Relaxed structures: amorphous SiO2/HfO2 with an oxide layer of 50% Ba and 50% Na

Each slab has the added oxide between SiO2 below and HfO2 above. Learned potentials melted, quenched and relaxed it. DFT then relaxed only its middle, for up to 12 steps.

A slab (Ba4Hf24Na4O102Si24), relaxed in r2SCAN:
158
Lattice="10.5 0 0 0 10.5 0 0 0 29" pbc="T T F"
O 8.519 3.264 5.449
O 7.074 5.351 5.378
O 4.987 6.878 5.538
O 9.658 9.838 5.569
O 0.181 1.954 5.717
O 0.359 4.674 5.73
O 10.15 7.222 5.741
O 5.812 2.971 5.816
O 2.232 6.563 5.808
O 7.643 7.976 5.819
O 3.707 4.437 5.853
Si 7.146 3.866 6.046
Si 6.57 6.749 6.028
Si 9.993 3.36 6.141
Si 3.713 6.039 6.201
Si 9.18 8.419 6.245
Si 0.732 6.16 6.309
Si 0.029 0.477 6.369
O 3.584 1.677 6.461
Si 4.358 3.107 6.55
O 1.559 10.446 6.577
Si 2.772 0.63 7.42
O 6.54 6.491 7.617
O 7.267 3.893 7.671
O 9.779 0.637 7.814
O 9.819 3.483 7.752
O 3.912 6.239 7.805
O 0.684 6.24 7.939
O 9.44 8.628 7.864
O 3.672 9.899 8.021
O 4.418 3.445 8.12
O 2.139 1.494 8.648
Si 8.556 4.02 8.626
Si 5.299 6.483 8.629
Na 1.999 3.885 8.795
O 8.817 5.601 8.949
Si 9.726 9.904 8.89
Si 10.306 6.111 9.303
O 5.205 7.974 9.251
Si 4.55 9.462 9.44
O 0.673 9.958 9.604
Si 4.882 3.714 9.743
O 5.402 5.325 9.727
O 8.441 9.986 9.826
Si 1.269 0.935 9.949
O 8.344 3.213 9.946
O 5.839 10.414 9.908
O 0.492 4.911 10.209
O 10.312 7.425 10.206
O 10.453 1.825 10.272
O 5.855 2.817 10.537
O 3.411 3.764 10.518
O 3.451 9.293 10.59
Si 7.232 10.428 10.824
Si 9.147 2.371 11.031
O 2.22 1.074 11.173
O 8.06 1.258 11.568
Na 5.143 6.606 11.747
Si 0.388 4.657 11.846
Si 0.039 7.663 11.812
O 1.297 8.61 12.019
O 6.977 9.373 12.015
O 9.669 3.539 12.101
Si 2.937 8.861 12.109
Si 3.36 3.773 12.196
O 1.77 4.162 12.417
O 7.254 6.658 12.398
O 9.305 8.459 12.429
O 0.061 6.134 12.483
O 3.54 7.557 12.678
Si 2.413 1.096 12.803
O 4.442 4.737 12.79
Si 7.723 8.107 12.829
O 3.497 2.322 12.958
Ba 6.81 4.112 13.106
O 3.156 10.171 13.068
O 1.088 1.362 13.602
O 7.715 8.349 14.417
Ba 9.632 0.046 14.533
Na 9.871 5.505 15.054
Ba 2.525 6.985 15.094
O 7.723 5.075 15.334
O 5.026 7.208 15.277
Na 2.105 2.529 15.402
O 0.924 9.306 15.455
O 1.309 4.722 15.627
Hf 6.812 6.893 15.685
Ba 4.694 9.688 16.784
O 2.608 0.744 17.132
O 7.088 8.232 17.154
O 9.781 0.54 17.261
O 6.313 3.235 17.306
O 9.891 3.299 17.269
O 9.749 5.81 17.337
Hf 1.123 9.867 17.329
O 6.789 0.466 17.393
O 3.007 3.297 17.363
O 6.335 5.779 17.432
O 3.106 5.784 17.455
Hf 8.122 4.365 17.583
Hf 1.183 4.537 17.557
O 2.395 8.399 17.715
Hf 4.671 4.374 17.871
O 10.092 8.586 17.95
Hf 8.295 9.702 18.009
Hf 2.907 1.789 18.88
Hf 6.371 1.774 18.892
Hf 9.951 1.919 18.875
O 4.797 8.184 18.862
Hf 9.756 6.951 18.981
Hf 3.112 7.074 18.968
Hf 6.441 7.133 18.991
O 1.164 3.038 19.074
O 8.143 2.958 19.061
O 1.127 0.453 19.338
O 4.629 0.545 19.307
O 4.663 3.013 19.278
O 8.126 5.637 19.334
O 1.141 6.005 19.277
O 8.231 0.503 19.496
O 4.728 5.697 19.462
O 8.097 8.245 19.451
O 2.908 1.635 21.069
O 6.413 1.631 21.069
O 9.911 1.634 21.072
O 2.908 6.885 21.071
O 6.413 6.882 21.066
O 9.914 6.883 21.066
O 2.911 4.356 21.265
O 6.411 4.354 21.259
O 9.912 4.354 21.268
O 2.91 9.607 21.268
O 6.412 9.603 21.262
O 9.91 9.606 21.263
Hf 8.162 5.469 21.549
Hf 1.159 0.221 21.555
Hf 4.662 0.219 21.551
Hf 8.161 0.221 21.553
Hf 1.162 5.471 21.554
Hf 4.661 5.47 21.55
Hf 2.911 2.883 22.654
Hf 6.411 2.884 22.652
Hf 9.91 2.883 22.658
Hf 2.91 8.134 22.656
Hf 6.412 8.132 22.652
Hf 9.91 8.132 22.652
O 1.161 1.589 23.029
O 4.66 1.587 23.023
O 8.162 1.588 23.028
O 1.159 6.838 23.029
O 4.663 6.836 23.024
O 8.162 6.838 23.022
O 1.161 4.031 23.082
O 4.662 4.029 23.077
O 8.157 4.031 23.079
O 1.158 9.281 23.08
O 4.662 9.278 23.078
O 8.16 9.28 23.079

A slab (Ba4Hf24Na4O102Si24), relaxed in r2SCAN:
158
Lattice="10.5 0 0 0 10.5 0 0 0 29" pbc="T T F"
O 1.726 0.815 5.311
O 8.563 4.352 5.365
O 8.873 7.211 5.444
O 9.904 9.843 5.433
O 4.494 1.259 5.51
O 7.326 1.817 5.635
O 9.898 2.016 5.67
O 2.766 3.223 5.693
O 5.592 3.574 5.917
Si 0.227 0.651 5.973
Si 2.967 1.622 6.004
Si 8.208 5.837 6.021
O 6.58 5.995 5.974
Si 8.563 2.838 6.051
Si 5.797 2.002 6.178
O 1.761 5.754 6.197
Si 9.53 8.482 6.26
Si 2.728 4.519 6.646
Si 5.654 4.928 6.782
O 0.451 7.987 6.814
O 4.114 5.325 6.908
Si 1.43 6.865 7.348
O 8.553 8.902 7.473
O 0.432 0.506 7.589
O 2.876 1.287 7.598
O 8.64 5.703 7.592
O 5.712 1.647 7.749
O 8.455 3.114 7.664
O 2.737 7.598 7.979
O 2.188 3.916 8.061
O 6.353 4.644 8.228
Si 7.969 4.474 8.439
Si 1.719 0.686 8.573
O 0.811 6.047 8.6
O 6.681 10.021 8.891
Si 8.082 9.222 8.971
O 2.315 9.855 9.135
Si 6.003 0.945 9.173
Na 4.352 3.478 9.382
Si 1.712 4.876 9.361
Si 2.474 8.298 9.511
O 9.354 9.891 9.724
O 4.532 0.819 9.867
O 1.401 1.591 9.875
O 8.48 4.471 9.922
O 7.706 7.902 9.874
O 3.087 5.168 10.086
O 6.832 1.888 10.208
O 0.906 8.139 10.224
O 0.713 4.209 10.451
O 3.578 8.05 10.576
Si 10.31 9.146 10.833
Si 1.39 1.124 11.425
Si 4.399 0.794 11.486
Si 8.286 4.648 11.513
Si 7.873 7.691 11.481
O 0.446 10.355 11.716
Si 6.638 2.358 11.822
O 6.855 3.976 11.829
O 8.167 6.185 11.866
O 9.23 8.511 11.892
O 2.871 0.716 11.965
O 4.967 2.256 11.989
Si 0.619 3.965 12.059
O 5.413 10.257 12.106
Ba 3.84 6.254 12.191
O 0.925 2.352 12.337
O 6.564 8.041 12.344
O 9.515 4.074 12.367
O 7.537 1.622 12.863
O 1.595 4.749 13.031
Si 5.876 9.217 13.278
Na 8.944 10.356 13.42
O 4.429 8.726 13.823
Ba 3.027 2.79 14.323
O 6.873 9.73 14.375
O 2.072 7.848 14.512
O 5.442 3.702 14.786
O 4.468 6.476 14.945
Si 3.649 7.86 14.979
O 10.04 9.65 15.245
Ba 6.891 1.705 15.438
Na 1.088 5.81 15.581
Hf 1.369 9.541 15.643
O 2.24 0.813 15.819
Hf 5.085 4.976 16.213
O 3.18 4.324 16.285
O 3.469 8.63 16.373
Ba 8.052 8.202 16.692
O 6.554 6.026 17.404
O 9.398 5.965 17.414
O 6.231 3.439 17.476
O 6.549 9.992 17.572
O 8.969 2.922 17.67
O 1.244 9.59 17.652
O 1.299 2.888 17.816
O 4.03 6.269 17.797
O 1.549 6.352 17.838
Hf 2.462 1.087 17.928
Hf 8.062 4.62 18.071
Na 7.837 1.12 18.227
O 3.811 2.47 18.298
Hf 2.694 4.518 18.282
Hf 2.874 8.023 18.277
O 3.734 10.141 18.501
O 9.511 8.171 18.997
Hf 10.496 6.366 19.179
Hf 5.583 9.72 19.249
Hf 10.398 2.805 19.255
Hf 5.436 2.978 19.328
Hf 5.485 6.365 19.301
O 9.546 0.925 19.363
Hf 0.083 9.761 19.416
O 4.219 4.615 19.614
O 9.383 4.625 19.607
O 4.28 7.991 19.617
O 1.527 1.01 19.723
O 6.73 8.005 19.729
O 6.301 1.141 19.773
O 1.367 4.581 19.796
O 6.766 4.612 19.764
O 1.477 8.082 19.81
O 0.268 2.822 21.435
O 5.518 2.822 21.442
O 0.266 6.324 21.437
O 5.515 6.325 21.442
O 0.265 9.822 21.436
O 5.514 9.823 21.442
O 2.797 2.823 21.635
O 8.045 2.824 21.639
O 2.794 6.323 21.636
O 8.043 6.326 21.64
O 2.793 9.823 21.636
O 8.043 9.824 21.639
Hf 1.682 1.073 21.919
Hf 6.932 1.074 21.927
Hf 1.684 4.571 21.92
Hf 6.933 4.574 21.926
Hf 1.681 8.073 21.92
Hf 6.93 8.075 21.929
Hf 4.268 2.822 23.026
Hf 9.521 2.823 23.023
Hf 4.266 6.322 23.026
Hf 9.519 6.324 23.023
Hf 4.265 9.823 23.026
Hf 9.519 9.823 23.023
O 0.314 1.074 23.391
O 3.121 1.074 23.449
O 5.563 1.073 23.399
O 0.315 4.571 23.391
O 3.122 4.573 23.45
O 5.563 4.572 23.396
O 0.314 8.074 23.394
O 3.121 8.073 23.448
O 5.562 8.073 23.401
O 8.373 1.074 23.452
O 8.375 4.576 23.451
O 8.374 8.075 23.452

A slab (Ba4Hf24Na4O102Si24), relaxed in r2SCAN:
158
Lattice="10.5 0 0 0 10.5 0 0 0 29" pbc="T T F"
O 9.453 1.031 5.364
O 2.692 1.472 5.376
O 0.976 9.902 5.356
O 3.424 9.337 5.549
O 3.265 4.152 5.599
O 4.354 6.725 5.622
O 9.105 8.671 5.563
O 8.498 3.562 5.745
Si 9.963 10.041 5.875
O 0.69 3.065 5.994
O 5.934 4.643 6.034
Si 2.359 10.477 5.971
Si 2.338 2.895 6.127
O 8.193 6.123 6.089
Si 9.647 2.476 6.159
Si 4.397 5.188 6.237
Si 4.208 8.184 6.369
Si 7.524 4.675 6.474
O 5.645 8.907 6.648
Si 8.807 7.499 6.696
O 9.979 10.101 7.498
O 2.252 0.192 7.603
O 10.143 7.243 7.559
O 9.347 2.107 7.722
O 2.799 2.696 7.683
O 3.351 7.867 7.722
O 7.481 0.161 7.849
O 3.961 5.355 7.805
O 7.769 8.031 7.803
Si 6.704 9.219 7.833
O 7.533 4.379 8.06
Si 9.003 0.622 8.279
Si 2.952 1.328 8.548
Si 3.072 6.487 8.558
O 1.5 6.109 8.691
O 4.458 0.77 8.811
Na 6.538 2.639 8.903
Si 10.48 6.533 8.996
O 9.682 5.139 9.208
O 5.991 9.186 9.285
O 9.278 0.236 9.812
O 2.191 1.381 9.959
O 3.729 6.75 10.024
Si 4.989 10.283 9.992
O 8.94 2.638 10.135
Ba 6.565 6.718 10.308
O 10.176 7.388 10.343
Si 9.165 4.203 10.398
O 3.701 9.427 10.38
O 5.815 0.697 11.033
Si 9.378 1.331 10.994
O 7.705 4.585 11.029
Si 3.686 7.985 11.147
Si 1.932 1.444 11.607
O 10.231 4.32 11.607
O 0.269 1.485 11.736
Si 9.668 7.708 11.909
O 2.264 7.854 11.88
O 4.989 7.906 12.015
O 8.105 7.933 11.969
O 8.244 0.978 12.075
O 2.708 2.658 12.202
O 2.206 10.491 12.339
Si 6.638 1.158 12.408
O 0.026 9.003 12.448
O 6.46 2.782 12.57
Si 7.044 4.31 12.556
O 5.903 5.37 12.719
Si 1.631 9.058 12.806
O 10.082 6.497 12.969
Si 9.914 4.881 13.098
O 8.366 4.486 13.516
Ba 3.47 4.587 13.585
O 6.304 0.362 13.711
Na 9.338 0.035 13.828
Ba 6.322 8.318 14.128
O 0.382 4.269 14.197
O 1.976 8.652 14.312
O 2.076 1.568 15.073
Na 6.145 1.959 15.429
O 9.636 1.448 15.544
O 9.198 9.105 15.493
Hf 0.586 2.776 15.6
O 4.8 3.804 15.608
O 4.408 6.893 15.671
Hf 2.735 7.98 16.046
O 4.053 9.787 16.124
O 2.219 4.001 16.332
Ba 9.354 6.697 16.405
Hf 2.661 0.684 16.719
O 1.484 6.561 16.691
Si 3.752 3.679 16.779
Hf 9.908 10.223 16.904
O 1.444 9.387 17.076
O 10.422 4.038 17.314
O 6.741 5.283 17.296
O 6.179 0.939 17.447
O 0.888 1.45 17.38
O 3.722 2.213 17.457
Hf 5.158 6.464 17.514
O 6.42 8.19 17.495
Hf 5.158 9.791 17.893
O 3.764 4.893 17.989
O 3.691 7.885 18.038
O 9.171 8.81 18.139
Hf 1.627 5.172 18.219
O 8.921 0.937 18.3
Hf 10.262 2.518 18.653
O 3.444 10.351 18.755
O 8.661 6.393 19.02
Hf 7.173 1.53 19.082
O 8.505 3.25 19.181
Hf 7.344 4.893 19.16
Hf 7.706 8.132 19.185
Hf 2.033 8.787 19.165
O 1.27 6.792 19.39
O 1.202 3.497 19.548
Na 3.565 2.166 19.646
O 6.043 3.187 19.6
O 6.081 6.623 19.567
O 6.419 10.082 19.599
O 0.804 10.159 19.678
O 2.228 1.485 21.268
O 7.479 1.485 21.27
O 2.228 4.979 21.266
O 7.477 4.981 21.271
O 2.226 8.484 21.263
O 7.475 8.483 21.269
O 4.95 1.48 21.458
O 10.2 1.488 21.464
O 4.949 4.977 21.463
O 10.198 4.983 21.462
O 4.948 8.479 21.46
O 10.198 8.484 21.464
Hf 0.812 6.733 21.747
Hf 0.817 3.236 21.752
Hf 6.067 3.229 21.751
Hf 6.063 6.729 21.751
Hf 0.814 10.235 21.75
Hf 6.065 10.23 21.75
Hf 3.477 8.478 22.849
Hf 3.482 1.479 22.851
Hf 8.73 1.484 22.855
Hf 3.479 4.977 22.852
Hf 8.73 4.982 22.855
Hf 8.727 8.482 22.854
O 2.187 3.233 23.227
O 7.436 3.233 23.227
O 2.183 6.734 23.219
O 7.432 6.736 23.226
O 2.184 10.23 23.223
O 7.433 10.233 23.226
O 4.629 3.226 23.276
O 9.879 3.235 23.28
O 4.623 6.727 23.275
O 9.875 6.732 23.276
O 4.626 10.229 23.273
O 9.875 10.235 23.275

A slab (Ba4Hf24Na4O102Si24), relaxed in r2SCAN:
158
Lattice="10.5 0 0 0 10.5 0 0 0 29" pbc="T T F"
O 9.097 1.572 5.218
O 8.231 4.339 5.307
O 7.171 6.848 5.308
O 8.261 9.441 5.364
O 0.413 10.182 5.607
Si 9.341 0.075 5.869
Si 8.939 3.014 6.01
O 5.529 4.785 5.979
Si 7.1 5.345 5.988
Si 7.196 8.347 5.996
O 5.653 8.899 6.014
O 3.192 10.084 5.959
O 5.599 0.946 6.192
O 2.897 3.779 6.431
O 10.487 3.394 6.521
Si 4.717 10.113 6.579
Si 1.708 10.411 6.591
O 1.726 1.472 7.03
O 7.702 2.66 7.034
Si 4.393 4.19 7.037
Si 1.526 3.075 7.095
Si 6.295 1.896 7.331
O 9.164 0.213 7.487
O 7.541 5.536 7.548
O 7.702 8.119 7.525
O 5.116 2.912 7.733
O 1.435 9.415 7.847
O 4.487 10.1 8.188
O 4.138 5.215 8.27
O 6.744 0.899 8.522
Si 7.386 6.855 8.492
O 1.603 3.578 8.628
Si 8.28 0.438 8.807
O 5.848 6.997 8.991
O 1.464 7.264 9.252
Si 1.609 8.871 9.326
O 9.1 1.547 9.599
Si 4.91 5.784 9.611
Si 4.041 10.252 9.722
O 8.369 6.928 9.772
O 8.292 9.607 9.757
O 3.119 8.952 9.948
O 2.988 0.955 9.995
Si 1.315 3.893 10.181
O 10.251 3.603 10.491
O 0.63 9.457 10.464
O 5.703 4.824 10.591
O 3.743 6.469 10.58
Si 2.14 6.716 10.623
Si 8.311 8.292 10.698
O 5.316 10.288 10.687
O 1.415 5.333 10.821
Si 9.791 2.117 10.912
O 2.382 3.101 11.108
O 0.602 1.335 11.411
Si 2.256 1.479 11.406
Na 7.81 4.644 11.468
O 6.883 8.26 11.485
O 9.471 8.101 11.794
Na 4.581 3.07 11.851
O 1.692 7.611 11.91
O 8.609 2.392 11.976
Si 0.464 8.762 11.985
Si 6.082 9.628 11.96
O 7.269 0.157 12.376
O 3.058 1.05 12.669
Si 7.714 1.553 13.047
Ba 5.018 6.609 13.101
O 5.129 9.2 13.134
O 6.32 2.394 13.261
O 0.635 9.554 13.321
Na 2.902 9.376 13.357
O 7.032 4.928 13.781
O 4.539 4.137 14.106
Si 6.079 3.711 14.293
O 8.553 1.415 14.369
Na 5.307 0.362 14.656
O 3.092 7.558 14.82
Ba 2.389 4.858 15.496
O 6.551 3.141 15.758
Ba 8.224 5.793 15.927
Ba 0.477 10.289 15.961
O 7.13 0.044 16.121
O 10.296 2.433 16.054
O 0.12 6.547 16.097
Si 3.74 7.969 16.221
Hf 8.231 1.917 16.304
O 4.467 9.429 16.309
O 4.859 6.809 16.55
O 2.517 7.849 17.445
O 8.734 3.74 17.521
O 3.841 4.173 17.577
Hf 5.986 10.082 17.649
O 1.693 1.444 17.769
O 7.17 8.093 17.758
O 9.39 1.024 17.934
O 1.211 4.715 17.945
Hf 0.538 6.813 17.933
O 6.887 1.593 17.959
Hf 0.206 2.836 18.003
O 6.503 4.869 18.109
O 4.528 1.04 18.181
Hf 5.397 3.051 18.264
Hf 5.678 6.714 18.391
O 10.117 8.586 18.402
O 9.299 6.218 18.809
O 4.876 8.663 18.892
Hf 2.884 1.316 19.333
Hf 2.837 4.632 19.317
Hf 8.417 8.147 19.325
Hf 8.192 4.604 19.35
Hf 8.213 1.42 19.475
O 4.128 6.274 19.529
Hf 3.068 8.159 19.483
O 7.362 9.991 19.681
O 4.167 3.049 19.794
O 9.5 3.01 19.752
O 1.666 6.575 19.821
O 1.654 2.952 19.876
O 6.877 3.017 19.929
O 2.166 9.952 19.853
O 7.087 6.551 19.956
O 2.947 1.228 21.548
O 2.949 4.731 21.549
O 8.199 1.235 21.555
O 8.2 4.725 21.555
O 2.949 8.229 21.553
O 8.198 8.23 21.554
O 0.42 1.229 21.743
O 5.671 1.231 21.744
O 0.422 4.731 21.746
O 5.671 4.729 21.747
O 0.42 8.23 21.747
O 5.672 8.229 21.748
Hf 1.536 2.98 22.03
Hf 6.789 2.98 22.04
Hf 1.537 6.481 22.035
Hf 6.786 6.479 22.037
Hf 1.536 9.98 22.034
Hf 6.786 9.981 22.035
Hf 4.2 1.228 23.133
Hf 9.452 1.229 23.138
Hf 4.199 4.728 23.136
Hf 9.452 4.729 23.139
Hf 4.201 8.228 23.137
Hf 9.451 8.229 23.137
O 2.906 2.98 23.503
O 8.157 2.983 23.517
O 2.906 6.48 23.51
O 8.157 6.481 23.51
O 2.906 9.984 23.508
O 8.156 9.983 23.508
O 0.1 2.978 23.559
O 5.347 2.977 23.562
O 0.098 6.479 23.561
O 5.347 6.478 23.562
O 0.098 9.98 23.561
O 5.347 9.979 23.559

A slab (Ba4Hf24Na4O102Si24), relaxed in r2SCAN:
158
Lattice="10.5 0 0 0 10.5 0 0 0 29" pbc="T T F"
O 8.393 4.509 5.202
O 8.244 7.063 5.192
O 7.973 9.884 5.277
O 0.347 5.81 5.413
O 7.394 2.097 5.544
O 5.726 4.216 5.677
O 3.001 4.612 5.706
Si 9.213 5.822 5.729
O 9.852 1.128 5.88
Si 7.237 3.66 5.981
Si 8.273 8.459 6.034
Si 8.248 0.815 6.053
O 0.649 3.451 6.124
Si 1.443 4.853 6.217
O 4.195 2.248 6.313
Si 4.308 3.884 6.4
O 9.821 8.393 6.47
Si 0.405 1.994 6.761
O 1.873 1.411 7.011
O 1.326 9.439 7.28
Si 3.43 1.327 7.401
O 9.158 5.789 7.355
O 7.431 8.527 7.449
O 3.8 10.243 7.505
O 7.784 0.582 7.607
O 7.485 3.846 7.594
O 1.698 5.361 7.747
Si 0.031 8.687 7.873
O 4.382 4.26 8.004
O 3.086 7.684 8.068
Si 2.68 9.255 8.128
O 10.147 2.132 8.156
Si 8.338 4.94 8.452
Si 7.905 9.722 8.488
Si 1.965 6.646 8.686
O 0.535 7.417 8.743
O 9.495 9.501 8.817
O 3.798 1.893 8.873
Si 4.343 3.333 9.351
O 9.521 4.329 9.378
O 7.253 5.687 9.397
Si 9.879 2.759 9.614
O 2.385 9.534 9.705
O 7.053 9.794 9.826
O 5.841 3.447 9.993
O 2.544 6.288 10.125
O 8.548 2.261 10.459
O 3.37 3.909 10.518
Si 6.442 4.87 10.548
O 0.645 2.485 10.572
O 4.698 8.856 10.732
Si 3.504 5.428 11.086
O 5.144 5.697 11.089
Si 6.238 9.203 11.138
Si 3.194 9.351 11.113
Na 9.093 9.31 11.56
O 7.574 4.498 11.688
O 3.153 0.306 11.778
O 7.099 8.058 11.798
Si 8.249 2.982 11.909
Si 0.414 1.923 12.112
O 2.507 8.306 12.14
O 10.366 0.461 12.236
O 6.087 10.452 12.192
O 3.016 5.719 12.583
O 9.71 3.017 12.665
O 7.112 2.283 12.771
O 1.805 2.159 12.978
Na 8.44 6.466 13.055
Si 3.096 1.121 13.188
O 4.556 1.912 13.212
Si 6.044 1.163 13.282
Si 2.347 7.095 13.292
O 0.765 6.953 13.517
Na 4.903 4.256 13.624
Na 0.79 9.521 13.564
O 2.929 0.139 14.426
Ba 6.055 8.43 14.41
O 8.875 8.35 14.461
O 3.255 7.458 14.577
O 6.408 0.686 14.734
O 5.583 6.007 15.077
O 3.315 4.006 15.162
Ba 0.671 3.617 15.283
O 8.724 5.631 15.302
Hf 10.24 7.248 15.438
O 0.822 8.969 15.679
O 1.476 6.054 16.019
Ba 8.77 10.475 16.019
Hf 3.665 5.604 16.056
Hf 2.73 9.326 16.189
Hf 7.081 5.679 16.476
O 4.769 9.163 16.471
O 0.11 1.476 16.628
Ba 4.823 1.797 16.964
O 5.39 4.608 17.146
O 7.133 7.529 17.225
O 2.577 0.364 17.406
O 9.997 7.33 17.484
O 0.213 4.331 17.613
O 6.679 0.174 17.733
O 2.673 7.877 17.671
O 2.966 4.997 17.946
Hf 1.117 6.055 18.092
Hf 5.85 8.887 18.182
O 7.947 5.257 18.253
Hf 0.801 0.933 18.354
O 8.164 2.343 18.386
Hf 9.323 3.871 18.942
O 9.573 10.458 18.922
Hf 8.51 7.167 19.048
Hf 4.59 4.633 19.085
Hf 7.764 0.696 19.35
O 5.241 2.759 19.413
O 5.184 6.469 19.452
O 7.424 9.051 19.518
O 4.597 9.528 19.532
O 0.41 2.457 19.572
O 10.053 5.813 19.606
Hf 2.822 8.511 19.576
O 1.344 9.797 19.636
O 1.888 6.748 19.895
O 7.442 6.707 20.679
O 9.588 8.02 20.713
O 8.99 3.787 20.95
O 3.895 4.361 21.096
O 6.526 0.98 21.205
O 9.233 1.084 21.233
O 6.423 4.427 21.215
O 3.962 7.831 21.22
Hf 10.32 9.892 21.17
O 3.912 0.982 21.256
O 1.141 4.454 21.439
Hf 0.471 6.45 21.421
Hf 5.402 2.708 21.591
Hf 5.508 6.242 21.622
Hf 0.07 2.652 21.698
O 1.213 0.795 21.763
Hf 5.309 9.921 21.934
O 1.234 8.399 21.969
Hf 8.084 7.663 22.293
O 6.108 8.19 22.423
Hf 7.995 4.355 22.617
O 9.387 6.087 22.629
Hf 2.688 4.457 22.741
O 8.823 9.562 22.732
Hf 7.862 1.042 22.77
Hf 2.788 1.178 22.902
Hf 2.929 7.804 22.878
O 4.035 2.778 23.132
O 6.756 2.794 23.1
O 6.957 6.029 23.119
O 4.114 6.069 23.141
O 1.659 6.213 23.183
O 9.231 2.711 23.251
O 1.558 2.787 23.304
O 3.489 9.759 23.327
O 6.246 0.098 23.509

A slab (Ba4Hf24Na4O102Si24), relaxed in r2SCAN:
158
Lattice="10.5 0 0 0 10.5 0 0 0 29" pbc="T T F"
O 4.413 2.258 5.333
O 3.94 5.146 5.383
O 2.058 3.404 5.522
O 4.41 7.723 5.638
O 5.436 10.142 5.725
O 2.868 0.084 5.794
O 1.858 6.798 5.793
O 9.622 7.086 5.842
Si 3.628 3.621 5.867
O 0.536 1.276 6.031
O 7.02 7.79 5.999
Si 4.308 0.776 6.082
Si 3.434 6.524 6.12
O 0.703 9.109 6.212
Si 5.616 8.594 6.289
O 10.113 3.799 6.363
Si 0.883 2.815 6.451
O 7.891 5.193 6.472
Si 0.564 7.515 6.469
Si 1.424 10.497 6.531
Si 8.194 6.815 6.593
Si 8.693 3.921 7.136
O 8.135 2.381 7.184
O 3.928 3.719 7.456
O 4.317 1.161 7.674
O 3.536 6.479 7.729
O 5.439 8.671 7.905
O 1.507 2.741 7.968
O 0.491 7.145 8.066
O 1.609 0.13 8.153
O 6.822 0.281 8.202
O 8.406 7.182 8.174
Si 4.563 2.6 8.411
Si 7.302 1.797 8.468
O 6.127 2.892 8.509
O 8.848 4.271 8.697
Si 1.221 1.483 8.955
Si 9.74 7.282 9.112
Si 6.03 9.64 9.056
Si 3.538 6.089 9.312
O 10.191 1.375 9.424
O 2.73 4.727 9.73
O 5.099 6.058 9.812
O 10.054 8.659 9.845
Na 2.575 9.513 9.832
O 7.863 1.857 9.976
O 4.222 2.654 9.961
O 7.182 8.93 9.964
O 2.738 7.245 10.146
O 4.85 10.027 10.133
Si 8.861 4.693 10.219
O 1.899 2.05 10.327
O 9.632 6.133 10.273
Si 2.893 3.324 10.551
Si 9.31 1.91 10.745
O 7.342 4.82 10.724
O 9.665 3.544 11.002
Si 6.075 5.741 11.094
Si 10.433 8.946 11.42
Si 7.323 8.582 11.544
O 0.937 10.146 11.458
O 6.769 7.063 11.746
Si 2.548 7.461 11.792
Si 4.69 9.923 11.842
O 0.93 7.701 12.012
O 3.642 8.638 12.032
O 9.324 1.221 12.143
O 2.895 3.609 12.124
O 8.882 8.688 12.075
O 5.189 4.951 12.161
O 6.244 9.535 12.319
O 4.106 0.666 12.57
O 2.912 6.153 12.633
Si 3.764 4.774 12.948
Ba 1.593 1.337 13.353
Na 7.517 1.107 13.542
Ba 9.693 6.263 13.798
O 3.925 4.424 14.441
O 9.904 8.465 15.19
O 9.255 4.246 15.252
O 7.141 10.312 15.338
O 7.622 6.641 15.444
O 2.639 8.298 15.415
O 1.256 2.537 15.6
Na 4.761 9.577 15.606
O 6.949 2.864 15.93
O 0.888 5.95 15.867
Hf 8.023 8.614 16.142
Ba 3.799 6.076 16.237
Hf 7.582 4.768 16.311
Hf 0.995 7.957 16.32
Hf 0.37 3.986 16.459
Hf 7.084 1.163 16.929
O 6.271 8.633 17.229
O 8.684 10.389 17.421
O 5.997 5.294 17.537
O 9.169 7.88 17.748
O 1.382 9.503 17.656
O 5.353 0.611 17.779
O 2.109 4.24 17.761
O 8.944 4.932 17.837
Ba 2.091 1.474 18.067
O 10.351 2.745 18.106
O 1.939 7.034 18.252
O 7.575 2.283 18.634
Hf 5.566 9.37 18.934
O 4.496 7.619 18.974
Hf 9.147 9.502 19.134
Hf 8.976 3.359 19.326
Hf 2.048 5.379 19.274
Hf 5.732 6.144 19.312
Hf 9.025 6.493 19.309
Hf 1.855 8.776 19.396
O 7.285 7.478 19.519
Na 5.561 2.478 19.627
O 3.601 9.963 19.744
O 3.951 4.982 19.836
O 10.473 7.863 19.818
O 7.305 10.09 19.824
O 0.371 10.325 19.839
O 7.509 4.893 19.904
O 0.113 4.97 19.862
O 2.043 1.134 21.476
O 5.544 1.132 21.474
O 9.045 1.132 21.474
O 2.043 6.385 21.483
O 5.543 6.383 21.478
O 9.048 6.382 21.481
O 2.045 3.859 21.676
O 5.544 3.858 21.674
O 9.047 3.857 21.674
O 2.046 9.107 21.673
O 5.546 9.106 21.671
O 9.049 9.105 21.673
Hf 0.296 4.973 21.968
Hf 3.795 4.973 21.966
Hf 7.296 4.971 21.965
Hf 0.297 10.221 21.96
Hf 3.796 10.221 21.959
Hf 7.298 10.22 21.958
Hf 2.045 2.385 23.062
Hf 5.545 2.383 23.059
Hf 9.046 2.383 23.06
Hf 2.046 7.637 23.066
Hf 5.546 7.636 23.062
Hf 9.048 7.635 23.064
O 0.293 1.089 23.433
O 3.797 1.09 23.429
O 7.295 1.091 23.427
O 0.294 6.34 23.442
O 3.801 6.342 23.438
O 7.293 6.343 23.433
O 0.296 3.53 23.49
O 3.794 3.531 23.489
O 7.295 3.531 23.487
O 0.298 8.782 23.489
O 3.795 8.784 23.486
O 7.297 8.783 23.485
